Relaxed structures from a DFT study of Sb on Al's site at the intrinsic stacking fault on (111) in AlAs (F-43m)

They can include metastable forms and reference structures, such as a clean host or a free molecule. Learned potentials proposed many of the starting structures, and made any amorphous part.

A guest at one site (Al95As96Sb), relaxed in r2SCAN:
192
Lattice="12.0466 -6.9551 0 0 13.9102 0 0 0 26.2534" pbc="T T T"
As 12.045 -6.954 2.443
As 6.019 -3.476 2.439
As 10.04 -3.478 2.446
As 4.013 0.001 2.443
As 8.027 0.002 2.439
As 12.044 -0.001 2.439
As 2.006 3.478 2.443
As 6.018 3.477 2.446
As 10.039 3.48 2.439
As 4.014 6.954 2.439
As 8.031 6.957 2.439
As 2.006 10.438 2.446
Al 8.027 -4.634 3.255
Al 2.006 -1.153 3.266
Al 6.021 -1.158 3.259
Al 10.034 -1.157 3.254
Al 0.002 2.317 3.266
Al 4.009 2.317 3.266
Al 8.031 2.321 3.254
Al 12.045 2.317 3.255
Al 2.006 5.797 3.259
Al 6.024 5.798 3.255
Al 10.037 5.797 3.259
Al 4.013 9.272 3.254
As 8.023 -4.631 5.71
As 2.006 -1.152 5.725
As 6.019 -1.157 5.716
As 10.03 -1.155 5.71
As 0.003 2.316 5.725
As 4.008 2.317 5.725
As 8.035 2.324 5.71
As 2.006 5.795 5.717
As 6.028 5.8 5.71
As 10.039 5.798 5.717
As -0.001 9.267 5.71
As 4.013 9.267 5.71
Al 10.03 -5.788 6.523
Al 8.026 -2.315 6.535
Al 12.035 -2.314 6.523
Al 6.029 1.167 6.523
Al 10.037 1.16 6.533
Al 4.023 4.641 6.523
Al 8.032 4.64 6.535
Al 2.006 8.112 6.535
Al 6.021 8.115 6.533
Al 0 11.583 6.523
Al 4.011 11.583 6.522
Al 2.006 1.16 6.569
As 10.019 -5.783 8.975
As 8.025 -2.315 8.995
As 12.025 -2.307 8.975
As 2.007 1.16 9.046
As 6.04 1.172 8.975
As 10.037 1.16 8.989
As 4.033 4.648 8.975
As 8.034 4.641 8.995
As 12.045 4.616 8.975
As 2.006 8.11 8.995
As 6.021 8.115 8.989
As 4.013 11.571 8.975
Al 10.032 -3.474 9.816
Al 4.056 -0.024 9.773
Al 8.033 0.003 9.82
Al 12.042 0.004 9.82
Al 2.006 3.527 9.773
Al 6.026 3.481 9.816
Al 10.036 3.475 9.82
Al 12.004 6.933 9.773
Al 4.017 6.959 9.82
Al 8.025 6.958 9.82
Al 2.006 10.428 9.816
Al 6.022 10.43 9.82
As 4.271 -0.149 12.197
As 2.005 3.775 12.198
As 11.792 6.811 12.199
As 10.042 -3.479 12.288
As 8.072 -0.01 12.287
As 12.034 0.043 12.286
As 10.007 3.45 12.286
As 6.016 3.475 12.287
As 7.989 6.945 12.286
As 4.025 6.998 12.287
As 2.006 10.439 12.288
As 6.052 10.403 12.286
Al 8.033 -2.32 13.115
Al 12.006 -2.254 13.123
Sb 2.008 1.161 13.073
Al 6.095 1.161 13.122
Al 10.038 1.161 13.126
Al 8.025 4.635 13.115
Al 12.01 4.575 13.123
Al 4.051 4.701 13.122
Al 2.006 8.12 13.115
Al 6.023 8.115 13.126
Al 9.964 8.117 13.123
Al 4.05 11.528 13.122
As 8.028 -2.317 15.584
As 12.041 -2.312 15.587
As 6.027 1.16 15.587
As 10.037 1.16 15.594
As 4.017 4.643 15.587
As 8.029 4.638 15.584
As 12.042 4.632 15.587
As 2.005 8.115 15.584
As 6.021 8.115 15.594
As 10.03 8.116 15.588
As 4.017 11.587 15.587
As 2.005 1.16 15.821
Al 6.025 -3.479 16.412
Al 10.034 -3.475 16.408
Al 4.049 -0.02 16.442
Al 8.033 -0.001 16.411
Al 12.045 0.006 16.412
Al 2.006 3.52 16.443
Al 6.024 3.48 16.408
Al 10.033 3.477 16.412
Al 12.008 6.935 16.443
Al 4.013 6.961 16.411
Al 8.025 6.954 16.412
Al 2.006 10.43 16.408
As 6.025 -3.477 18.87
As 10.037 -3.477 18.865
As 4.031 -0.009 18.893
As 8.031 -0.002 18.87
As 2.006 3.499 18.894
As 6.021 3.478 18.865
As 10.033 3.478 18.87
As 12.027 6.946 18.894
As -0.001 6.96 18.87
As 4.012 6.96 18.87
As 8.027 6.953 18.87
As 2.006 10.434 18.865
Al 12.043 -4.635 19.688
Al 6.035 -1.166 19.706
Al 10.04 -1.158 19.686
Al 4.015 2.32 19.687
Al 8.027 2.317 19.686
Al 12.043 2.322 19.686
Al 2.006 5.813 19.706
Al 6.018 5.797 19.686
Al 10.023 5.789 19.707
Al 4.015 9.277 19.686
Al 8.031 9.272 19.686
Al 2.006 12.751 19.687
As 8.03 -4.637 22.144
As 12.044 -4.635 22.145
As 2.006 -1.158 22.145
As 10.038 -1.159 22.144
As 4.014 2.32 22.145
As 8.027 2.318 22.144
As 12.044 2.321 22.144
As 6.019 5.796 22.144
As 4.014 9.276 22.144
As 6.028 -1.162 22.159
As 2.006 5.805 22.159
As 10.03 5.793 22.16
Al 10.037 -5.795 22.965
Al 4.013 -2.317 22.965
Al 8.035 -2.321 22.969
Al 12.045 -2.317 22.965
Al 2.006 1.16 22.962
Al 6.021 1.16 22.965
Al 10.037 1.16 22.961
Al 4.013 4.638 22.965
Al 8.023 4.634 22.969
Al 12.044 4.638 22.965
Al 2.006 8.123 22.969
Al 6.021 8.115 22.961
As 10.037 -5.794 25.421
As 4.013 -2.317 25.421
As 8.033 -2.319 25.425
As 12.045 -2.318 25.421
As 2.006 1.16 25.42
As 6.02 1.161 25.421
As 10.037 1.16 25.418
As 4.013 4.637 25.421
As 8.025 4.636 25.425
As 12.045 4.639 25.421
As 2.006 8.12 25.425
As 6.021 8.115 25.418
Al 12.045 -6.954 26.239
Al 6.021 -3.476 26.236
Al 10.039 -3.478 26.243
Al 4.013 0.002 26.239
Al 8.029 0.001 26.236
Al 12.045 0.001 26.236
Al 2.006 3.478 26.239
Al 6.018 3.477 26.243
Al 10.037 3.479 26.236
Al 4.013 6.956 26.236
Al 8.029 6.956 26.236
Al 2.006 10.437 26.243

A guest at one site (Al95As96Sb), relaxed in r2SCAN:
192
Lattice="12.0466 -6.9551 0 0 13.9102 0 0 0 26.2534" pbc="T T T"
As 6.01 -3.47 2.433
As 10.037 -3.478 2.443
As 4.016 0.002 2.443
As 8.031 0 2.448
As 2.01 3.477 2.443
As 6.037 3.485 2.433
As 10.041 3.476 2.443
As 0 6.94 2.433
As 4.016 6.955 2.448
As 8.031 6.957 2.443
As 2.007 10.431 2.443
As 0 0 2.457
Al 8.016 -4.628 3.238
Al 4.031 2.327 3.238
Al 0 9.256 3.238
Al 2.013 -1.162 3.265
Al 6.022 -1.157 3.264
Al 10.038 -1.162 3.264
Al 0 2.324 3.265
Al 8.034 2.319 3.264
Al 2.01 5.793 3.264
Al 6.025 5.798 3.264
Al 10.034 5.793 3.265
Al 4.013 9.274 3.264
As 7.997 -4.617 5.687
As 2.018 -1.165 5.73
As 6.024 -1.155 5.727
As 10.036 -1.161 5.726
As 0 2.33 5.73
As 4.05 2.338 5.687
As 8.035 2.316 5.726
As 2.012 5.794 5.726
As 6.024 5.8 5.726
As 10.029 5.79 5.73
As 0 9.234 5.687
As 4.012 9.271 5.727
Al 9.998 -5.772 6.503
Al 4.024 -2.323 6.542
Al 8.028 -2.315 6.544
Al 2.049 1.183 6.503
Al 6.028 1.161 6.544
Al 10.038 1.155 6.544
Al 0 4.646 6.542
Al 4.019 4.64 6.544
Al 8.024 4.632 6.542
Al 2.009 8.11 6.544
Al 6.019 8.116 6.544
Al 0 11.544 6.504
Sb 0.001 -0.001 8.66
As 9.795 -5.655 8.982
As 4.025 -2.324 9.006
As 8.018 -2.306 9.006
As 10.035 1.14 9.007
As 6.042 1.165 9.006
As 2.253 1.3 8.982
As 0.001 4.647 9.006
As 4.03 4.649 9.006
As 8.023 4.631 9.006
As 2.012 8.095 9.006
As 6.005 8.12 9.007
As 0.001 11.309 8.982
Al 8.031 0 9.846
Al 4.016 6.955 9.846
Al 6.03 -3.481 9.853
Al 10.033 -3.391 9.896
Al 4.095 -0.038 9.896
Al 9.967 3.428 9.896
Al 6.018 3.474 9.853
Al 2.015 3.564 9.896
Al 7.953 6.918 9.896
Al 0 6.962 9.853
Al 2.08 10.383 9.896
As 0 0 12.083
As 6.029 -3.481 12.313
As 10.045 -3.487 12.338
As 4.005 0 12.338
As 8.031 0 12.31
As 2.003 3.468 12.338
As 6.018 3.474 12.313
As 10.045 3.487 12.338
As 0 6.961 12.313
As 4.016 6.955 12.31
As 8.042 6.955 12.338
As 2.003 10.442 12.338
Al 10.133 -5.85 13.1
Al 4.022 -2.322 13.143
Al 8.037 -2.321 13.14
Al 1.914 1.105 13.1
Al 6.019 1.155 13.14
Al 10.038 1.164 13.14
Al 0 4.644 13.143
Al 4.011 4.634 13.14
Al 8.025 4.633 13.143
Al 2.009 8.119 13.14
Al 6.028 8.11 13.14
Al 0 11.7 13.101
As 10.043 -5.798 15.58
As 4.018 -2.32 15.606
As 8.031 -2.318 15.603
As 2.004 1.157 15.58
As 6.024 1.159 15.603
As 10.039 1.159 15.603
As 0 4.639 15.606
As 4.016 4.637 15.603
As 8.03 4.635 15.606
As 2.008 8.114 15.603
As 6.023 8.114 15.603
As 0 11.596 15.58
Al 6.024 -3.478 16.419
Al 10.04 -3.487 16.409
Al 0 0 16.406
Al 4.008 0.004 16.409
Al 8.032 0 16.417
Al 2.008 3.468 16.409
Al 6.024 3.477 16.419
Al 10.047 3.483 16.409
Al 0 6.955 16.419
Al 4.016 6.955 16.417
Al 8.04 6.959 16.409
Al 2 10.438 16.409
As 6.025 -3.479 18.876
As 10.04 -3.479 18.869
As 0 0 18.867
As 4.014 0 18.869
As 8.031 0 18.874
As 2.008 3.476 18.869
As 6.022 3.477 18.876
As 10.04 3.479 18.869
As 0 6.957 18.876
As 4.016 6.955 18.874
As 8.033 6.955 18.869
As 2.007 10.434 18.869
Al 8.034 -4.638 19.689
Al 2.006 -1.158 19.685
Al 6.022 -1.158 19.687
Al 10.039 -1.161 19.687
Al 0 2.315 19.685
Al 4.014 2.317 19.689
Al 8.033 2.319 19.687
Al 2.008 5.794 19.687
Al 6.026 5.797 19.687
Al 10.042 5.797 19.685
Al 0 9.276 19.689
Al 4.014 9.274 19.687
As 8.032 -4.637 22.149
As 2.007 -1.158 22.145
As 6.023 -1.159 22.146
As 10.039 -1.16 22.146
As 0 2.317 22.145
As 4.015 2.318 22.149
As 8.032 2.318 22.146
As 2.008 5.795 22.146
As 6.024 5.796 22.146
As 10.041 5.797 22.145
As 0 9.275 22.149
As 4.015 9.273 22.146
Al 10.041 -5.797 22.964
Al 4.014 -2.317 22.958
Al 8.031 -2.318 22.962
Al 2.007 1.158 22.964
Al 6.024 1.159 22.962
Al 10.039 1.159 22.962
Al 0 4.634 22.958
Al 4.016 4.637 22.962
Al 8.033 4.638 22.958
Al 2.008 8.114 22.962
Al 6.023 8.114 22.962
Al 0 11.593 22.964
As 10.041 -5.797 25.424
As 4.012 -2.316 25.416
As 8.031 -2.318 25.422
As 2.007 1.158 25.425
As 6.024 1.159 25.422
As 10.039 1.158 25.422
As 0 4.632 25.416
As 4.017 4.637 25.422
As 8.035 4.639 25.416
As 2.008 8.113 25.422
As 6.023 8.115 25.422
As 0 11.594 25.425
Al 6.018 -3.474 26.23
Al 10.039 -3.478 26.237
Al 0 0 26.247
Al 4.016 0 26.237
Al 8.031 0 26.24
Al 2.008 3.478 26.237
Al 6.029 3.481 26.23
Al 10.039 3.478 26.237
Al 0 6.949 26.23
Al 4.016 6.955 26.24
Al 8.031 6.955 26.237
Al 2.008 10.433 26.237

A guest at one site (Al95As96Sb), relaxed in r2SCAN:
192
Lattice="12.0466 -6.9551 0 0 13.9102 0 0 0 26.2534" pbc="T T T"
As 6.011 -3.47 2.424
As 10.04 -3.48 2.434
As 0.002 -0.001 2.44
As 4.017 0 2.434
As 8.033 -0.001 2.442
As 2.011 3.475 2.434
As 6.04 3.485 2.424
As 10.043 3.476 2.434
As 0.002 6.937 2.424
As 4.018 6.954 2.442
As 8.034 6.955 2.434
As 2.008 10.431 2.434
Al 8.017 -4.629 3.227
Al 4.034 2.326 3.227
Al 0.002 9.254 3.227
Al 2.011 -1.161 3.254
Al 6.022 -1.158 3.256
Al 10.04 -1.165 3.256
Al 0.002 2.319 3.254
Al 8.038 2.319 3.256
Al 2.011 5.79 3.256
Al 6.029 5.797 3.256
Al 10.04 5.794 3.254
Al 4.014 9.274 3.256
As 8.005 -4.622 5.675
As 2.011 -1.161 5.715
As 6.021 -1.156 5.716
As 10.04 -1.167 5.716
As 0.002 2.318 5.716
As 4.045 2.333 5.676
As 8.039 2.319 5.716
As 2.011 5.788 5.716
As 6.03 5.799 5.716
As 10.04 5.794 5.716
As 0.002 9.24 5.676
As 4.012 9.274 5.716
Al 10.008 -5.778 6.476
Al 4.018 -2.32 6.54
Al 8.027 -2.317 6.532
Al 2.043 1.177 6.477
Al 6.031 1.162 6.533
Al 10.042 1.151 6.533
Al 0.002 4.636 6.54
Al 4.024 4.638 6.533
Al 8.033 4.635 6.54
Al 2.009 8.106 6.532
Al 6.02 8.117 6.532
Al 0.003 11.552 6.476
As 9.81 -5.663 8.899
As 2.239 1.29 8.9
As 0.003 11.325 8.9
As 4.012 -2.316 9.002
As 8.004 -2.295 8.993
As 10.035 1.12 8.993
As 6.061 1.172 8.993
As 0.003 4.628 9.002
As 8.04 4.639 9.002
As 4.048 4.659 8.993
As 2.016 8.075 8.993
As 5.989 8.127 8.993
Al 6.019 -3.475 9.829
Al 10.007 -3.425 9.83
Sb 0.001 -0.001 9.835
Al 4.082 0.001 9.83
Al 8.033 -0.001 9.827
Al 10.012 3.419 9.83
Al 2.045 3.53 9.83
Al 6.033 3.48 9.829
Al 0.003 6.946 9.829
Al 4.017 6.953 9.827
Al 7.969 6.957 9.829
Al 2.04 10.374 9.83
As 6.026 -3.479 12.297
As 10.04 -3.478 12.296
As 4.02 -0.001 12.296
As 8.034 -0.001 12.295
As 2.012 3.477 12.296
As 6.026 3.476 12.297
As 10.041 3.475 12.296
As 0.003 6.953 12.297
As 4.018 6.954 12.295
As 8.032 6.954 12.296
As 2.01 10.43 12.296
As 0.003 -0.002 12.609
Al 4.019 -2.32 13.127
Al 8.033 -2.317 13.124
Al 6.029 1.157 13.124
Al 10.039 1.156 13.124
Al 0.002 4.636 13.127
Al 4.019 4.638 13.124
Al 8.033 4.635 13.126
Al 2.012 8.111 13.124
Al 6.023 8.112 13.123
Al 10.004 -5.776 13.179
Al 2.048 1.179 13.18
Al 0.003 11.547 13.179
As 10.017 -5.783 15.634
As 4.014 -2.317 15.594
As 8.03 -2.317 15.59
As 2.035 1.172 15.634
As 6.03 1.16 15.59
As 10.041 1.153 15.59
As 0.003 4.63 15.594
As 4.022 4.638 15.59
As 8.038 4.638 15.594
As 2.011 8.108 15.59
As 6.022 8.115 15.59
As 0.003 11.562 15.634
Al 6.023 -3.477 16.408
Al 10.034 -3.466 16.427
Al 0.003 -0.001 16.386
Al 4.033 -0.002 16.428
Al 8.034 -0.001 16.408
Al 2.018 3.489 16.428
Al 6.029 3.478 16.408
Al 10.034 3.463 16.428
Al 0.003 6.951 16.408
Al 4.018 6.954 16.408
Al 8.019 6.954 16.427
Al 2.018 10.418 16.428
As 6.027 -3.48 18.866
As 10.041 -3.472 18.88
As 0.002 -0.001 18.852
As 4.024 -0.005 18.88
As 8.034 -0.001 18.866
As 2.01 3.483 18.88
As 6.025 3.476 18.866
As 10.036 3.473 18.88
As 0.002 6.955 18.866
As 4.018 6.954 18.866
As 8.028 6.95 18.88
As 2.016 10.428 18.88
Al 8.033 -4.638 19.687
Al 2.007 -1.159 19.682
Al 6.031 -1.164 19.69
Al 10.042 -1.155 19.69
Al 0.003 2.313 19.682
Al 4.019 2.317 19.687
Al 8.029 2.314 19.69
Al 2.01 5.8 19.69
Al 6.021 5.792 19.69
Al 10.045 5.797 19.682
Al 0.003 9.272 19.687
Al 4.023 9.269 19.69
As 8.033 -4.638 22.145
As 2.008 -1.159 22.139
As 6.028 -1.162 22.145
As 10.041 -1.158 22.145
As 0.002 2.315 22.139
As 4.018 2.317 22.145
As 8.031 2.315 22.145
As 2.011 5.797 22.145
As 6.023 5.793 22.145
As 10.043 5.796 22.139
As 0.002 9.272 22.145
As 4.02 9.27 22.145
Al 10.042 -5.798 22.958
Al 4.016 -2.319 22.952
Al 8.035 -2.32 22.962
Al 2.009 1.157 22.958
Al 6.025 1.157 22.962
Al 10.041 1.159 22.962
Al 0.003 4.633 22.952
Al 4.017 4.635 22.962
Al 8.035 4.636 22.952
Al 2.011 8.114 22.962
Al 6.027 8.112 22.962
Al 0.002 11.592 22.958
As 10.042 -5.798 25.416
As 4.014 -2.317 25.407
As 8.033 -2.319 25.418
As 2.009 1.158 25.416
As 6.026 1.158 25.418
As 10.041 1.158 25.418
As 0.002 4.631 25.407
As 4.018 4.636 25.418
As 8.038 4.638 25.407
As 2.011 8.113 25.418
As 6.025 8.113 25.418
As 0.002 11.591 25.416
Al 6.019 -3.475 26.223
Al 10.042 -3.479 26.23
Al 0.002 -0.001 26.234
Al 4.017 -0.002 26.23
Al 8.034 -0.001 26.236
Al 2.009 3.476 26.23
Al 6.032 3.48 26.224
Al 10.041 3.477 26.23
Al 0.002 6.946 26.224
Al 4.018 6.954 26.236
Al 8.034 6.953 26.23
Al 2.01 10.432 26.23

A guest at one site (Al95As96Sb), relaxed in r2SCAN:
192
Lattice="12.0466 -6.9551 0 0 13.9102 0 0 0 26.2534" pbc="T T T"
As 10.042 -3.48 2.448
As 0.003 -0.001 2.445
As 4.017 -0.001 2.448
As 8.034 -0.001 2.44
As 2.01 3.475 2.448
As 10.042 3.477 2.448
As 4.018 6.954 2.44
As 8.035 6.954 2.448
As 2.01 10.432 2.448
As 6.03 -3.481 2.451
As 6.022 3.474 2.45
As 0.003 6.959 2.45
Al 8.037 -4.64 3.269
Al 2.009 -1.16 3.265
Al 6.027 -1.16 3.26
Al 10.041 -1.16 3.26
Al 0.003 2.316 3.265
Al 4.015 2.315 3.269
Al 8.033 2.316 3.26
Al 2.011 5.795 3.26
Al 6.025 5.795 3.26
Al 10.043 5.795 3.266
Al 0.003 9.276 3.269
Al 4.018 9.271 3.26
As 8.037 -4.64 5.727
As 2.009 -1.16 5.724
As 6.027 -1.159 5.716
As 10.04 -1.161 5.716
As 0.003 2.316 5.724
As 4.015 2.315 5.727
As 8.034 2.315 5.716
As 2.012 5.795 5.716
As 6.025 5.796 5.716
As 10.042 5.795 5.724
As 0.003 9.276 5.727
As 4.017 9.271 5.716
Al 10.045 -5.799 6.548
Al 4.021 -2.321 6.53
Al 8.032 -2.319 6.535
Al 2.007 1.156 6.548
Al 6.027 1.159 6.535
Al 10.042 1.156 6.535
Al 0.003 4.638 6.53
Al 4.02 4.636 6.535
Al 8.031 4.634 6.53
Al 2.01 8.111 6.535
Al 6.025 8.114 6.535
Al 0.003 11.594 6.548
As 10.045 -5.799 9.008
As 4.023 -2.323 8.984
As 8.03 -2.317 8.99
As 2.007 1.156 9.007
As 6.03 1.16 8.99
As 10.041 1.154 8.99
As 0.003 4.641 8.984
As 4.021 4.638 8.99
As 8.029 4.632 8.984
As 2.011 8.109 8.99
As 6.022 8.115 8.99
As 0.003 11.594 9.007
Al 6.027 -3.48 9.82
Al 10.042 -3.469 9.806
Al 4.026 -0.006 9.806
Al 8.034 -0.001 9.819
Al 2.01 3.485 9.807
Al 6.025 3.475 9.82
Al 10.034 3.472 9.806
Al 8.026 6.949 9.806
Al 0.003 6.955 9.82
Al 4.018 6.954 9.819
Al 2.019 10.427 9.806
Al 0.003 -0.001 9.856
As 6.032 -3.482 12.287
As 10.042 -3.455 12.266
As 0.002 -0.001 12.341
As 4.037 -0.014 12.267
As 8.034 -0.001 12.283
As 2.009 3.499 12.267
As 6.02 3.473 12.287
As 10.021 3.466 12.267
As 8.014 6.941 12.266
As 0.002 6.96 12.287
As 4.018 6.954 12.283
As 2.031 10.421 12.266
Al 9.997 -5.772 13.062
Al 4.024 -2.323 13.108
Al 8.033 -2.315 13.113
Al 2.052 1.182 13.063
Al 6.03 1.156 13.113
Al 10.038 1.155 13.113
Al 0.002 4.642 13.108
Al 4.018 4.64 13.113
Al 8.028 4.632 13.108
Al 2.014 8.11 13.113
Al 6.022 8.111 13.113
Al 0.003 11.541 13.063
As 9.777 -5.644 15.484
As 2.27 1.307 15.486
As 0.004 11.288 15.485
As 4.016 -2.318 15.578
As 8.004 -2.289 15.58
As 10.03 1.118 15.58
As 6.065 1.168 15.58
As 0.002 4.632 15.578
As 8.037 4.637 15.578
As 4.046 4.664 15.58
As 2.021 8.073 15.58
As 5.985 8.123 15.58
Sb 0 13.909 16.348
Al 6.023 -3.477 16.4
Al 10.009 -3.414 16.407
Al 4.089 -0.006 16.407
Al 8.033 -0.001 16.413
Al 10.002 3.416 16.407
Al 2.042 3.54 16.407
Al 6.029 3.478 16.4
Al 0.003 6.95 16.4
Al 4.017 6.953 16.413
Al 7.961 6.95 16.407
Al 2.051 10.371 16.407
As 6.024 -3.478 18.862
As 10.039 -3.474 18.865
As 4.023 -0.002 18.866
As 8.034 -0.001 18.873
As 2.013 3.481 18.865
As 6.028 3.477 18.862
As 10.039 3.472 18.865
As 0.003 6.952 18.862
As 4.018 6.953 18.873
As 8.029 6.954 18.865
As 2.013 10.427 18.866
As 0.003 -0.002 19.086
Al 8.03 -4.636 19.683
Al 2.045 -1.181 19.724
Al 6.029 -1.163 19.691
Al 10.042 -1.157 19.691
Al 4.022 2.319 19.683
Al 8.031 2.315 19.691
Al 0.003 2.357 19.724
Al 2.01 5.798 19.691
Al 6.023 5.793 19.691
Al 10.007 5.775 19.724
Al 0.003 9.268 19.683
Al 4.022 9.27 19.691
As 8.034 -4.638 22.142
As 6.028 -1.163 22.15
As 10.043 -1.158 22.149
As 4.018 2.317 22.142
As 8.03 2.317 22.149
As 2.009 5.797 22.149
As 6.024 5.792 22.149
As 0.003 9.272 22.142
As 4.021 9.272 22.149
As 2.027 -1.17 22.175
As 0.002 2.336 22.175
As 10.025 5.785 22.174
Al 10.039 -5.796 22.967
Al 4.031 -2.327 22.986
Al 8.036 -2.32 22.965
Al 2.013 1.159 22.967
Al 6.024 1.156 22.965
Al 10.041 1.161 22.965
Al 4.015 4.635 22.964
Al 8.021 4.628 22.986
Al 0.003 4.651 22.986
Al 2.011 8.116 22.965
Al 6.028 8.111 22.965
Al 0.003 11.588 22.967
As 10.041 -5.797 25.425
As 4.025 -2.324 25.439
As 8.035 -2.321 25.423
As 2.011 1.158 25.425
As 6.024 1.157 25.422
As 10.042 1.16 25.423
As 0.003 4.643 25.439
As 4.016 4.634 25.422
As 8.027 4.632 25.439
As 2.01 8.115 25.423
As 6.028 8.112 25.423
As 0.003 11.589 25.425
Al 6.032 -3.483 26.248
Al 10.042 -3.479 26.245
Al 0.003 -0.001 26.241
Al 4.018 -0.001 26.244
Al 8.034 -0.001 26.237
Al 2.01 3.476 26.244
Al 6.02 3.472 26.248
Al 10.041 3.476 26.245
Al 0.003 6.961 26.248
Al 4.018 6.954 26.237
Al 8.034 6.954 26.245
Al 2.011 10.431 26.244

A guest at one site (Al95As96Sb), relaxed in r2SCAN:
192
Lattice="12.0466 -6.9551 0 0 13.9102 0 0 0 26.2534" pbc="T T T"
Al 6.023 -3.477 0.01
Al 8.031 0 0.011
Al 10.04 3.479 0.011
Al 0.001 6.954 0.011
Al 4.015 6.954 0.011
Al 8.033 6.955 0.011
As 0.004 0.002 2.439
As 4.012 0.002 2.439
As 2.008 3.473 2.439
As 6.027 -3.479 2.465
As 10.043 -3.48 2.456
As 8.034 -0.002 2.465
As 6.02 3.475 2.456
As 10.036 3.476 2.465
As 0.001 6.958 2.465
As 4.015 6.958 2.465
As 8.029 6.953 2.465
As 2.008 10.438 2.456
Al 8.036 -4.637 3.276
Al 6.015 -1.154 3.266
Al 10.041 -1.163 3.276
Al 2.008 -1.148 3.269
Al 0.01 2.313 3.269
Al 4.007 2.313 3.269
Al 8.027 2.319 3.276
Al 2.008 5.785 3.266
Al 6.022 5.792 3.276
Al 10.049 5.801 3.266
Al 0.003 9.277 3.276
Al 4.014 9.277 3.276
As 8.033 -4.637 5.734
As 2.008 -1.158 5.73
As 6.022 -1.158 5.728
As 10.04 -1.161 5.734
As 0.001 2.318 5.73
As 4.015 2.318 5.73
As 8.03 2.318 5.734
As 2.008 5.794 5.728
As 6.023 5.794 5.734
As 10.041 5.797 5.728
As 0.001 9.275 5.734
As 4.015 9.275 5.734
Al 10.042 -5.796 6.548
Al 4.015 -2.316 6.548
Al 8.03 -2.317 6.546
Al 2.008 1.159 6.547
Al 6.021 1.159 6.548
Al 10.039 1.159 6.546
Al 0.002 4.635 6.548
Al 4.014 4.635 6.548
Al 8.033 4.638 6.546
Al 2.008 8.112 6.546
Al 6.024 8.114 6.546
Al 0.002 11.595 6.548
As 10.041 -5.796 9.006
As 4.015 -2.317 9.006
As 8.031 -2.318 9.005
As 2.008 1.159 9.006
As 6.022 1.159 9.006
As 10.039 1.159 9.003
As 0.001 4.635 9.006
As 4.015 4.635 9.006
As 8.032 4.637 9.005
As 2.008 8.113 9.005
As 6.024 8.114 9.003
As 0.001 11.593 9.006
Al 6.023 -3.478 9.826
Al 10.039 -3.477 9.828
Al 0.002 0.001 9.831
Al 4.015 0.001 9.831
Al 8.031 0.001 9.826
Al 2.008 3.476 9.831
Al 6.024 3.478 9.828
Al 10.041 3.477 9.826
Al 0 6.954 9.826
Al 4.017 6.954 9.826
Al 8.032 6.956 9.826
Al 2.008 10.432 9.828
As 10.038 -3.477 12.296
As 0.002 0.001 12.298
As 4.014 0.001 12.298
As 8.032 0.003 12.292
As 12.044 -0.001 12.292
As 2.008 3.476 12.298
As 6.025 3.478 12.296
As 10.042 3.476 12.292
As 4.019 6.954 12.292
As 8.031 6.958 12.292
As 2.008 10.431 12.296
As 6.021 10.431 12.292
Al 10.039 -5.796 13.117
Al 4.016 -2.319 13.117
Al 8.026 -2.316 13.109
Al 2.008 1.159 13.127
Al 6.024 1.159 13.117
Al 10.039 1.159 13.119
Al 0 4.637 13.117
Al 4.016 4.637 13.117
Al 8.036 4.639 13.109
Al 2.008 8.108 13.109
Al 6.024 8.114 13.119
Al 0 11.592 13.117
As 10.039 -5.794 15.584
As 8.018 -2.311 15.573
As 12.045 -2.319 15.584
As 2.008 1.159 15.598
As 6.024 1.162 15.584
As 10.039 1.159 15.587
As 4.018 4.636 15.584
As 8.045 4.644 15.573
As 2.008 8.099 15.573
As 6.024 8.114 15.587
As 0.002 11.59 15.584
As 4.014 11.59 15.584
Al 6.021 -3.477 16.403
Al 10.024 -3.468 16.378
Al 4.021 -0.003 16.406
Al 8.03 0.003 16.403
Al 2.008 3.483 16.406
Al 6.04 3.487 16.378
Al 10.043 3.478 16.403
Al -0.001 6.952 16.403
Al 4.018 6.952 16.403
Al 8.034 6.958 16.403
Al 12.043 6.952 16.406
Al 2.008 10.415 16.378
As 10.006 -3.458 18.827
As 6.057 3.497 18.827
As 2.008 10.394 18.827
As 4.025 -0.006 18.87
As 8.031 0.004 18.865
As 12.044 -0.003 18.865
As 2.008 3.488 18.87
As 10.043 3.476 18.865
As 12.038 6.95 18.87
As 4.019 6.952 18.865
As 8.032 6.959 18.865
As 6.02 10.431 18.865
Al 12.006 -4.613 19.645
Al 4.057 2.342 19.645
Al 2.008 12.703 19.645
Al 8.026 -4.635 19.682
Al 6.031 -1.163 19.682
Al 10.035 -1.156 19.682
Al 8.037 2.32 19.682
Al 2.008 5.804 19.682
Al 6.028 5.799 19.682
Al 10.033 5.792 19.682
Al -0.001 9.268 19.682
Al 4.017 9.268 19.682
Sb 2.008 1.159 21.815
As 11.803 -4.496 22.124
As 6.03 -1.163 22.147
As 10.023 -1.145 22.145
As 8.052 2.325 22.145
As 12.043 2.297 22.145
As 4.26 2.459 22.124
As 2.008 5.803 22.148
As 6.04 5.81 22.145
As 10.034 5.793 22.148
As 4.02 9.253 22.145
As 8.011 9.28 22.145
As 2.008 12.469 22.124
Al 8.035 -2.32 22.984
Al 12.036 -2.232 23.03
Al 6.104 1.126 23.03
Al 10.039 1.159 22.979
Al 8.028 4.635 22.984
Al 11.978 4.584 23.03
Al 4.027 4.723 23.03
Al 2.008 8.118 22.984
Al 6.023 8.114 22.979
Al 9.959 8.081 23.03
Al 4.085 11.539 23.03
As 2.008 1.159 25.205
As 8.03 -2.318 25.438
As 10.039 1.159 25.436
As 8.033 4.637 25.438
As 2.008 8.113 25.438
As 6.024 8.114 25.436
As 4.021 -2.304 25.466
As 6.013 1.148 25.466
As 0.015 4.634 25.466
As 4.001 4.634 25.466
As 12.042 4.651 25.466
As 10.049 8.103 25.466
Al 10.039 -3.478 26.249
Al 0.094 0.054 26.222
Al 3.922 0.054 26.222
Al 2.008 3.37 26.222
Al 6.024 3.477 26.249
Al 2.008 10.433 26.249
